Relaxed surfaces of HfTi7 (P-6m2)

Miller indices refer to the conventional cell with roughly a = 5.9 Å, c = 4.7 Å. A slab's termination, or an adsorbate's site, needn't be the most stable one. Unless it was free, the lattice is the bulk crystal's, which may come from another functional.

A (0001) slab (3 Hf and 21 Ti atoms), relaxed in r2SCAN with the first 8 atoms held:
24
Lattice="5.9495 0 0 -2.9747 5.1524 0 0 0 26.7154" pbc="T T F"
Hf 0 0 12.186
Ti -1.478 2.582 12.186
Ti 1.478 2.582 12.186
Ti 0 5.141 12.186
Ti 2.975 1.717 14.529
Ti 0 1.757 14.529
Ti -1.453 4.274 14.529
Ti 1.453 4.274 14.529
Hf 0 0 7.354
Ti 2.975 0.058 7.657
Ti 1.538 2.547 7.657
Ti 4.412 2.547 7.657
Ti 0 1.709 9.743
Ti -1.495 4.298 9.743
Ti 1.495 4.298 9.743
Ti 2.975 1.717 9.87
Ti -1.463 2.59 16.913
Ti 1.463 2.59 16.913
Ti 0 5.125 16.913
Hf 0 0 16.997
Ti 2.975 1.717 19.001
Ti 0 1.83 19.166
Ti -1.39 4.237 19.166
Ti 1.39 4.237 19.166

A (20-21) slab (5 Hf and 35 Ti atoms), relaxed in r2SCAN with the first 8 atoms held:
40
Lattice="5.9495 0 0 2.9747 10.6952 0 0 0 24.4509" pbc="T T F"
Ti 2.975 8.631 12.015
Ti 5.949 8.612 12.05
Ti 1.453 3.254 12.067
Ti 4.496 3.254 12.067
Ti 1.478 0.386 12.421
Ti 4.472 0.386 12.421
Hf 2.975 5.731 12.426
Ti 5.949 5.726 12.436
Ti 2.975 0.436 7.599
Ti 5.949 0.363 7.684
Ti 4.493 5.692 7.651
Ti 7.406 5.692 7.651
Hf 5.949 8.169 7.872
Ti 1.444 2.808 8.023
Ti 4.506 2.808 8.023
Ti 2.975 8.107 8.056
Ti 2.975 4.602 9.705
Ti 5.949 4.519 9.814
Ti 4.442 9.864 9.77
Ti 7.457 9.864 9.77
Ti 4.482 7.005 10.139
Ti 7.417 7.005 10.139
Ti 5.949 1.615 10.179
Hf 2.975 1.662 10.181
Ti 2.975 2.007 14.235
Ti 5.949 2.052 14.33
Ti 4.521 7.355 14.308
Ti 7.378 7.355 14.308
Ti 1.479 4.438 14.706
Ti 4.471 4.438 14.706
Hf 2.975 9.797 14.705
Ti 5.949 9.806 14.73
Ti 1.465 0.899 16.449
Ti 4.484 0.899 16.449
Ti 2.975 6.229 16.361
Ti 5.949 6.226 16.426
Ti 2.975 3.278 16.732
Ti 4.492 8.585 16.839
Ti 7.407 8.585 16.839
Hf 5.949 3.291 17.025

A (10-10) slab (3 Hf and 21 Ti atoms), relaxed in r2SCAN with the first 8 atoms held:
24
Lattice="4.6862 0 0 0 5.9495 0 0 0 28.7397" pbc="T T F"
Ti 0 0 12.664
Hf 0 2.975 12.652
Ti 2.343 1.453 13.531
Ti 2.343 4.496 13.531
Ti 0 1.478 15.223
Ti 0 4.472 15.223
Ti 2.343 0 16.048
Ti 2.343 2.975 16.087
Hf 0 0 7.428
Ti 0 2.975 7.712
Ti 2.343 1.447 8.459
Ti 2.343 4.502 8.459
Ti 0 1.454 10.043
Ti 0 4.495 10.043
Ti 2.343 2.975 10.866
Ti 2.343 0 10.998
Hf 0 0 17.829
Ti 0 2.975 17.794
Ti 2.343 1.546 18.686
Ti 2.343 4.404 18.686
Ti 0 1.538 20.318
Ti 0 4.412 20.318
Ti 2.343 0 21.017
Ti 2.343 2.975 21.163

A (10-11) slab (3 Hf and 21 Ti atoms), relaxed in r2SCAN with the first 8 atoms held:
24
Lattice="5.9495 0 0 2.9747 6.9647 0 0 0 24.2484" pbc="T T F"
Ti 1.497 1.251 10.967
Ti 4.452 1.251 10.967
Ti 4.428 4.08 11.562
Ti 7.471 4.08 11.562
Ti 2.975 6.298 12.711
Hf 5.949 6.306 12.704
Ti 2.975 2.218 13.255
Ti 5.949 2.188 13.282
Ti 4.389 4.939 7.664
Ti 7.51 4.939 7.664
Ti 1.449 0.838 8.148
Ti 4.501 0.838 8.148
Hf 5.949 3.143 9.231
Ti 2.975 3.122 9.297
Ti 5.949 6.072 9.69
Ti 2.975 5.998 9.808
Ti 4.446 4.353 14.518
Ti 7.453 4.353 14.518
Ti 1.451 0.343 14.952
Ti 4.498 0.343 14.952
Ti 5.949 2.54 16.098
Hf 2.975 2.492 16.248
Ti 2.975 5.645 16.543
Ti 5.949 5.606 16.484

A (30-31) slab (7 Hf and 49 Ti atoms), relaxed in r2SCAN with the first 24 atoms held:
56
Lattice="5.9495 0 0 2.9747 14.9729 0 0 0 25.4817" pbc="T T F"
Ti 1.522 6.298 10.744
Ti 4.428 6.298 10.744
Ti 2.975 8.796 10.736
Hf 5.949 8.8 10.725
Ti 2.975 1.032 11.494
Ti 5.949 1.018 11.531
Ti 1.497 3.515 11.526
Ti 4.452 3.515 11.526
Ti 2.975 13.196 12.348
Hf 5.949 13.2 12.338
Ti 4.428 10.698 12.356
Ti 7.471 10.698 12.356
Ti 2.975 5.432 13.107
Ti 5.949 5.418 13.144
Ti 4.452 7.915 13.139
Ti 7.446 7.915 13.139
Ti 1.453 0.125 13.969
Ti 4.496 0.125 13.969
Hf 2.975 2.627 13.95
Ti 5.949 2.623 13.961
Ti 2.975 9.832 14.719
Ti 5.949 9.818 14.757
Ti 4.452 12.315 14.751
Ti 7.446 12.315 14.751
Hf 5.949 0.022 7.479
Ti 4.409 12.47 7.599
Ti 7.49 12.47 7.599
Ti 5.949 14.682 7.708
Ti 5.949 7.217 8.372
Ti 4.426 9.648 8.421
Ti 7.473 9.648 8.421
Ti 2.975 7.182 8.493
Hf 5.949 4.338 9.076
Ti 1.489 1.834 9.235
Ti 4.46 1.834 9.235
Ti 2.975 4.368 9.237
Ti 5.949 11.697 9.792
Ti 2.975 11.581 9.935
Ti 4.412 14.088 9.901
Ti 7.487 14.088 9.901
Ti 1.399 4.518 15.57
Ti 4.55 4.518 15.57
Hf 2.975 6.944 15.612
Ti 5.949 7.03 15.603
Ti 5.949 14.26 16.213
Ti 1.458 1.789 16.282
Ti 4.492 1.789 16.282
Ti 2.975 14.277 16.255
Ti 4.446 9.007 17.035
Ti 7.453 9.007 17.035
Ti 5.949 11.449 16.972
Hf 2.975 11.465 17.185
Ti 2.975 3.917 17.734
Ti 5.949 3.713 17.896
Ti 1.43 6.115 17.907
Ti 4.52 6.115 17.907

A (11-20) slab (4 Hf and 28 Ti atoms), relaxed in r2SCAN with the first 16 atoms held:
32
Lattice="4.6862 0 0 0 10.3048 0 0 0 25.4459" pbc="T T F"
Ti 0 0.011 10.475
Ti 2.343 3.395 10.475
Hf 0 5.152 10.475
Ti 2.343 8.587 10.475
Ti 2.343 0.879 11.928
Ti 0 2.571 11.952
Ti 2.343 6.031 11.996
Ti 0 7.723 11.972
Hf 0 0 13.449
Ti 2.343 3.435 13.449
Ti 0 5.164 13.449
Ti 2.343 8.548 13.449
Ti 0 2.571 14.946
Ti 2.343 6.031 14.903
Ti 0 7.723 14.927
Ti 2.343 0.879 14.971
Hf 0 0.203 7.535
Ti 0 5.391 7.606
Ti 2.343 8.419 7.647
Ti 2.343 3.304 7.713
Ti 2.343 6.11 9.005
Ti 0 7.74 9.014
Ti 2.343 0.911 9.059
Ti 0 2.525 9.066
Ti 2.343 8.63 16.315
Ti 2.343 3.434 16.397
Hf 0 5.134 16.429
Ti 0 10.252 16.368
Ti 0 2.615 17.749
Ti 2.343 0.599 17.753
Ti 2.343 5.934 17.795
Ti 0 7.971 17.751

A (11-21) slab (5 Hf and 35 Ti atoms), relaxed in r2SCAN with the first 16 atoms held:
40
Lattice="7.5734 0 0 0.5628 7.5525 0 0 0 26.3387" pbc="T T F"
Ti 6.686 0.375 11.246
Ti 1.724 1.615 11.275
Ti 3.154 4.127 11.304
Hf 5.799 5.383 11.275
Ti 4.349 1.694 12.531
Ti 6.975 2.952 12.523
Ti 0.871 5.441 12.531
Ti 3.462 6.721 12.539
Hf 0.563 0.522 13.787
Ti 2.013 3.067 13.758
Ti 4.623 4.307 13.787
Ti 6.054 6.818 13.816
Ti 3.208 0.58 15.043
Ti 7.249 4.386 15.043
Ti 2.302 5.644 15.034
Ti 5.799 1.861 15.051
Ti 2.475 0.01 7.733
Ti 5.234 1.166 7.725
Ti 1.621 5.125 7.722
Ti 6.544 3.808 7.785
Hf 2.98 2.659 8.665
Ti 0.185 1.497 8.797
Ti 4.218 5.385 8.756
Ti 7.081 6.392 8.798
Ti 4.074 0.304 10.022
Ti 5.545 2.767 10.026
Ti 0.613 4.031 10.021
Ti 2.014 6.579 10.082
Ti 0.725 1.979 16.341
Hf 3.429 3.151 16.311
Ti 4.868 5.742 16.328
Ti 7.477 6.929 16.316
Ti 4.746 0.748 17.513
Ti 1.189 4.546 17.535
Ti 2.502 7.242 17.455
Ti 6.059 3.475 17.563
Ti 7.305 0.947 18.598
Ti 3.759 4.787 18.636
Ti 2.283 2.191 18.663
Hf 6.441 5.989 18.798

A (21-30) slab (6 Hf and 42 Ti atoms), relaxed in r2SCAN with the first 19 atoms held:
48
Lattice="4.6862 0 0 0 15.7408 0 0 0 26.045" pbc="T T F"
Ti 2.343 15.14 10.755
Ti 0 3.932 11.407
Ti 0 11.817 11.395
Ti 2.343 10.119 11.722
Ti 2.343 2.275 11.751
Hf 0 6.746 12.371
Ti 0 14.609 12.362
Ti 2.343 5.021 12.703
Ti 2.343 12.943 12.658
Ti 0 1.697 13.342
Ti 0 9.553 13.355
Ti 2.343 0 13.669
Ti 2.343 7.896 13.699
Ti 0 4.49 14.31
Hf 0 12.368 14.318
Ti 2.343 2.824 14.605
Ti 2.343 10.642 14.65
Ti 0 7.319 15.29
Ti 0 15.175 15.302
Ti 0 0.651 7.645
Ti 0 8.403 7.752
Ti 2.343 6.447 8.009
Ti 2.343 14.466 8.059
Hf 0 11.333 8.388
Ti 0 3.466 8.484
Ti 2.343 1.71 8.789
Ti 2.343 9.501 8.867
Ti 0 6.143 9.505
Ti 0 14.017 9.547
Ti 2.343 12.41 9.827
Ti 2.343 4.546 9.867
Hf 0 1.172 10.403
Ti 0 9.103 10.402
Ti 2.343 7.359 10.657
Ti 2.343 5.587 15.539
Ti 2.343 13.479 15.652
Ti 0 10.058 16.182
Hf 0 2.229 16.282
Ti 2.343 0.521 16.539
Ti 2.343 8.443 16.477
Ti 0 5.2 17.18
Ti 0 12.949 17.211
Ti 2.343 11.226 17.446
Ti 2.343 3.538 17.503
Ti 0 0.043 18.045
Hf 0 8.154 18.131
Ti 2.343 6.146 18.299
Ti 2.343 13.912 18.353

A (21-31) slab (6 Hf and 42 Ti atoms), relaxed in r2SCAN with the first 18 atoms held:
48
Lattice="7.5734 0 0 3.4624 10.5474 0 0 0 25.7485" pbc="T T F"
Ti 6.686 1.554 11.055
Ti 8.444 6.78 11.097
Ti 6.975 4.36 11.681
Hf 8.699 9.637 11.689
Ti 4.349 3.14 11.989
Ti 6.054 8.423 12.017
Ti 2.9 0.69 12.598
Ti 4.623 5.977 12.586
Ti 2.013 4.766 12.853
Ti 3.771 9.992 12.895
Hf 8.136 2.301 13.487
Ti 9.875 7.573 13.48
Ti 5.491 1.088 13.815
Ti 7.249 6.353 13.787
Ti 5.799 3.902 14.396
Ti 7.523 9.189 14.385
Ti 3.208 2.657 14.693
Ti 4.912 7.978 14.652
Ti 2.656 0.42 7.831
Hf 2.779 3.353 8.156
Ti 4.479 8.696 8.236
Ti 7.9 1.888 8.496
Ti 9.494 7.216 8.618
Ti 9.783 9.98 9.027
Ti 8.115 4.684 9.138
Ti 7.065 8.953 9.345
Ti 5.509 3.484 9.433
Hf 5.775 6.396 9.795
Ti 4.102 1.163 9.916
Ti 3.111 5.273 10.221
Ti 4.86 10.534 10.25
Ti 1.744 2.778 10.755
Ti 3.486 8.069 10.753
Ti 1.756 0.172 15.334
Hf 3.463 5.508 15.307
Ti 10.078 9.575 15.481
Ti 8.333 4.322 15.58
Ti 7.036 1.757 16.095
Ti 8.737 7.079 16.168
Ti 4.48 0.67 16.411
Ti 6.136 5.999 16.455
Ti 4.733 3.531 16.928
Hf 6.423 8.807 17.148
Ti 1.983 2.327 17.182
Ti 3.907 7.595 17.225
Ti 3.793 10.423 17.693
Ti 2.205 5.027 17.798
Ti 7.332 3.64 18.009

A (10-12) slab (5 Hf and 35 Ti atoms), relaxed in r2SCAN with the first 16 atoms held:
40
Lattice="5.9495 0 0 0 11.3203 0 0 0 24.9535" pbc="T T F"
Ti 1.478 4.29 10.697
Ti 4.472 4.29 10.697
Ti 2.975 9.199 11.038
Ti 0 9.163 11.055
Hf 0 1.94 11.766
Ti 2.975 1.93 11.77
Ti 1.453 6.8 12.129
Ti 4.496 6.8 12.129
Ti 1.497 10.92 12.83
Ti 4.452 10.92 12.83
Ti 0 4.509 13.171
Ti 2.975 4.473 13.188
Ti 0 8.56 13.903
Hf 2.975 8.57 13.899
Ti 1.522 2.11 14.262
Ti 4.428 2.11 14.262
Hf 0 0.032 7.559
Ti 2.975 0.033 7.74
Ti 1.468 4.831 7.983
Ti 4.481 4.831 7.983
Ti 1.466 9.099 8.609
Ti 4.484 9.099 8.609
Ti 0 2.618 8.959
Ti 2.975 2.602 9.04
Hf 2.975 6.645 9.619
Ti 0 6.609 9.684
Ti 1.488 0.204 9.976
Ti 4.461 0.204 9.976
Ti 1.451 6.195 14.978
Ti 4.498 6.195 14.978
Ti 0 11.092 15.195
Ti 2.975 11.122 15.272
Ti 2.975 3.769 15.968
Hf 0 3.811 16.081
Ti 1.45 8.745 16.361
Ti 4.499 8.745 16.361
Ti 1.5 1.373 16.926
Ti 4.45 1.373 16.926
Ti 2.975 6.49 17.165
Ti 0 6.577 17.274

A (21-32) slab (7 Hf and 49 Ti atoms), relaxed in r2SCAN with the first 20 atoms held:
56
Lattice="7.5734 0 0 1.7741 12.6648 0 0 0 25.4607" pbc="T T F"
Ti 7.011 3.219 10.965
Hf 4.111 9.543 10.972
Ti 4.419 4.472 11.227
Ti 9.039 10.78 11.192
Ti 5.835 0.571 11.719
Ti 2.95 6.91 11.728
Ti 3.224 1.781 11.993
Ti 7.898 8.145 11.97
Hf 1.774 4.28 12.469
Ti 6.448 10.622 12.463
Ti 6.702 5.518 12.69
Ti 3.857 11.875 12.725
Ti 0.613 1.648 13.226
Ti 5.272 7.974 13.216
Ti 5.561 2.883 13.468
Ti 2.661 9.183 13.491
Ti 4.111 5.359 13.96
Hf 8.785 11.683 13.967
Ti 4.365 0.255 14.188
Ti 1.52 6.613 14.222
Ti 0.999 4.65 7.694
Hf 7.229 7.247 7.997
Ti 2.347 1.001 8.111
Ti 7.41 2.176 8.45
Ti 4.508 8.465 8.355
Ti 6.023 4.802 8.767
Ti 2.966 11.066 8.885
Ti 3.179 5.901 9.127
Ti 7.907 12.273 9.059
Hf 4.671 2.144 9.479
Ti 1.874 8.441 9.527
Ti 1.982 3.24 9.72
Ti 6.739 9.549 9.704
Ti 8.22 5.829 10.226
Ti 5.338 12.185 10.225
Ti 5.58 7.015 10.429
Ti 0.92 0.635 10.48
Ti 7.62 9.018 14.715
Ti 3.031 2.709 14.763
Ti 4.946 10.281 14.907
Ti 7.888 3.933 14.968
Ti 1.776 0.191 15.476
Hf 6.392 6.461 15.519
Ti 3.724 7.724 15.647
Ti 6.647 1.345 15.708
Ti 5.345 3.785 16.112
Ti 2.434 10.245 16.203
Ti 2.544 5.015 16.372
Ti 7.216 11.258 16.408
Ti 1.155 7.531 16.816
Hf 4.121 1.139 17.028
Ti 1.367 2.457 16.982
Ti 6.03 8.829 17.032
Ti 7.625 4.908 17.539
Ti 4.536 11.265 17.488
Ti 1.876 12.493 17.708
